Relaxed crystal structures

Th3O2N2Se (R-3m), relaxed in r2SCAN+rVV10:
{"group": "R-3m", "cell": {"a": 3.997, "c": 31.248}, "sites": [["Th", "3a", 0, 0, 0], ["Th", "6c", 0, 0, 0.2348], ["N", "6c", 0, 0, 0.0804], ["O", "6c", 0, 0, 0.3087], ["Se", "3b", 0, 0, 0.5]]}

Th2COSe (P3m1), relaxed in r2SCAN+rVV10:
{"group": "P3m1", "cell": {"a": 4.077, "c": 7.129}, "sites": [["Th", "1b", "1/3", "2/3", 0.301], ["Th", "1c", "2/3", "1/3", 0.7146], ["C", "1c", "2/3", "1/3", 0.3887], ["O", "1b", "1/3", "2/3", 0.65], ["Se", "1a", 0, 0, -0.0066]]}

Th3CO3Se (R3m), relaxed in r2SCAN+rVV10:
{"group": "R3m", "cell": {"a": 4.042, "c": 31.323}, "sites": [["Th", "3a", 0, 0, 0], ["Th", "3a", 0, 0, 0.7611], ["Th", "3a", 0, 0, 0.2301], ["C", "3a", 0, 0, 0.0761], ["O", "3a", 0, 0, 0.6836], ["O", "3a", 0, 0, 0.2998], ["O", "3a", 0, 0, 0.913], ["Se", "3a", 0, 0, 0.502]]}

Th2COSe (P63mc), relaxed in r2SCAN+rVV10:
{"group": "P6_3mc", "cell": {"a": 4.065, "c": 14.454}, "sites": [["Th", "2b", "1/3", "2/3", 0.155], ["Th", "2b", "1/3", "2/3", 0.8596], ["C", "2b", "1/3", "2/3", 0.6985], ["O", "2b", "1/3", "2/3", 0.3289], ["Se", "2a", 0, 0, 0.0003]]}
